Relaxed surfaces of KTi2As2O (I4/mcm)

Miller indices refer to the conventional cell with roughly a = 5.7 Å, c = 14.8 Å. A slab's termination, or an adsorbate's site, needn't be the most stable one. Unless it was free, the lattice is the bulk crystal's, which may come from another functional.

A (001) slab (8 As, 4 K, 4 O and 8 Ti atoms), relaxed in RPBE:
24
Lattice="5.735 0 0 0 5.735 0 0 0 31.4706" pbc="T T F"
K 0 0 8.315
As 2.868 0 9.958
As 0 2.868 9.958
O 0 0 11.783
Ti 4.144 1.284 11.789
Ti 1.284 1.591 11.789
O 2.868 2.868 11.805
Ti 4.451 4.144 11.789
Ti 1.591 4.451 11.789
As 2.868 0 13.6
As 0 2.868 13.6
K 0 0 15.735
K 2.868 2.868 15.736
As 2.868 0 17.87
As 0 2.868 17.87
O 0 0 19.666
Ti 1.583 1.277 19.681
Ti 4.458 1.583 19.681
O 2.868 2.868 19.688
Ti 1.277 4.152 19.681
Ti 4.152 4.458 19.681
As 2.868 0 21.513
As 0 2.868 21.513
K 2.868 2.868 23.156

A (001) slab with CO added as an adsorbate (16 As, 1 C, 8 K, 9 O and 16 Ti atoms), relaxed in RPBE with the first 26 atoms held:
50
Lattice="5.735 5.735 0 -5.735 5.735 0 0 0 31.4706" pbc="T T F"
K 0 0 7.065
K 0 5.735 7.065
As 0 2.868 8.708
As -2.868 5.735 8.708
As 2.868 5.735 8.708
As 0 8.603 8.708
O 0 0 10.533
Ti 1.284 1.591 10.539
Ti -1.284 4.144 10.539
Ti -4.144 4.451 10.539
Ti 1.591 4.451 10.539
O 0 5.735 10.533
Ti -1.591 7.019 10.539
Ti 4.144 7.019 10.539
Ti 1.284 7.326 10.539
Ti -1.284 9.879 10.539
O -2.868 2.868 10.555
O 2.868 2.868 10.555
As 0 2.868 12.35
As -2.868 5.735 12.35
As 2.868 5.735 12.35
As 0 8.603 12.35
K 0 0 14.485
K -2.868 2.868 14.486
K 2.868 2.868 14.486
K 0 5.735 14.485
As 0.002 2.866 16.629
As -2.867 5.735 16.64
As 2.869 5.734 16.63
As 0.001 8.602 16.631
Ti -1.276 1.584 18.443
Ti 1.279 4.151 18.442
Ti 4.153 4.457 18.445
O -5.734 5.734 18.434
O 0.002 5.735 18.432
Ti 1.585 7.012 18.444
Ti -1.277 7.318 18.445
Ti 1.279 9.885 18.447
O -2.866 2.866 18.451
Ti -1.579 4.453 18.454
Ti -4.153 7.016 18.457
O -2.866 8.602 18.455
As 0.002 2.867 20.272
As -2.865 5.731 20.28
As 2.869 5.737 20.272
As 0.002 8.601 20.273
K 2.869 2.897 21.949
K 2.869 8.588 21.974
C -2.79 5.43 23.719
O -2.766 6.484 24.185

A (001) slab with CO added as an adsorbate (16 As, 1 C, 8 K, 9 O and 16 Ti atoms), relaxed in RPBE with the first 26 atoms held:
50
Lattice="5.735 5.735 0 -5.735 5.735 0 0 0 31.4706" pbc="T T F"
K 0 0 7.065
K 0 5.735 7.065
As 0 2.868 8.708
As -2.868 5.735 8.708
As 2.868 5.735 8.708
As 0 8.603 8.708
O 0 0 10.533
Ti 1.284 1.591 10.539
Ti -1.284 4.144 10.539
Ti -4.144 4.451 10.539
Ti 1.591 4.451 10.539
O 0 5.735 10.533
Ti -1.591 7.019 10.539
Ti 4.144 7.019 10.539
Ti 1.284 7.326 10.539
Ti -1.284 9.879 10.539
O -2.868 2.868 10.555
O 2.868 2.868 10.555
As 0 2.868 12.35
As -2.868 5.735 12.35
As 2.868 5.735 12.35
As 0 8.603 12.35
K 0 0 14.485
K -2.868 2.868 14.486
K 2.868 2.868 14.486
K 0 5.735 14.485
As 0.003 2.868 16.633
As -2.868 5.738 16.633
As 2.868 5.732 16.633
As -0.003 8.602 16.633
O 0 0 18.433
Ti -1.277 1.585 18.444
O -2.868 2.868 18.447
Ti -1.585 4.458 18.444
O 0 5.735 18.433
Ti 1.585 7.012 18.444
Ti 1.277 9.885 18.444
O 2.868 2.868 18.46
Ti 1.277 4.15 18.454
Ti 4.15 4.458 18.454
Ti -4.15 7.012 18.454
Ti -1.277 7.32 18.454
As -0.002 2.867 20.276
As -2.867 5.733 20.276
As 2.867 5.737 20.276
As 0.002 8.603 20.276
K -2.868 2.868 21.957
K 2.868 2.868 22.008
C 2.868 2.868 25.288
O 2.868 2.868 26.435

A (001) slab with CO added as an adsorbate (16 As, 1 C, 8 K, 9 O and 16 Ti atoms), relaxed in RPBE with the first 26 atoms held:
50
Lattice="5.735 5.735 0 -5.735 5.735 0 0 0 31.4706" pbc="T T F"
K 0 0 7.065
K 0 5.735 7.065
As 0 2.868 8.708
As -2.868 5.735 8.708
As 2.868 5.735 8.708
As 0 8.603 8.708
O 0 0 10.533
Ti 1.284 1.591 10.539
Ti -1.284 4.144 10.539
Ti -4.144 4.451 10.539
Ti 1.591 4.451 10.539
O 0 5.735 10.533
Ti -1.591 7.019 10.539
Ti 4.144 7.019 10.539
Ti 1.284 7.326 10.539
Ti -1.284 9.879 10.539
O -2.868 2.868 10.555
O 2.868 2.868 10.555
As 0 2.868 12.35
As -2.868 5.735 12.35
As 2.868 5.735 12.35
As 0 8.603 12.35
K 0 0 14.485
K -2.868 2.868 14.486
K 2.868 2.868 14.486
K 0 5.735 14.485
As 0.002 2.868 16.636
As -2.869 5.738 16.632
As 2.87 5.734 16.635
As -0.002 8.605 16.631
O -0.001 0.002 18.437
Ti -1.279 1.583 18.447
Ti -1.583 4.459 18.444
O 0 5.736 18.431
Ti -4.151 7.014 18.449
Ti 1.583 7.014 18.445
Ti -1.277 7.321 18.446
Ti 1.279 9.888 18.443
O -2.867 2.868 18.452
O 2.868 2.868 18.459
Ti 1.278 4.152 18.455
Ti 4.153 4.457 18.454
As -0.001 2.871 20.28
As -2.868 5.731 20.275
As 2.862 5.735 20.279
As 0.003 8.605 20.273
K -2.871 2.87 21.937
K -2.847 8.581 21.971
C 1.004 4.828 23.569
O 0.237 5.635 23.842
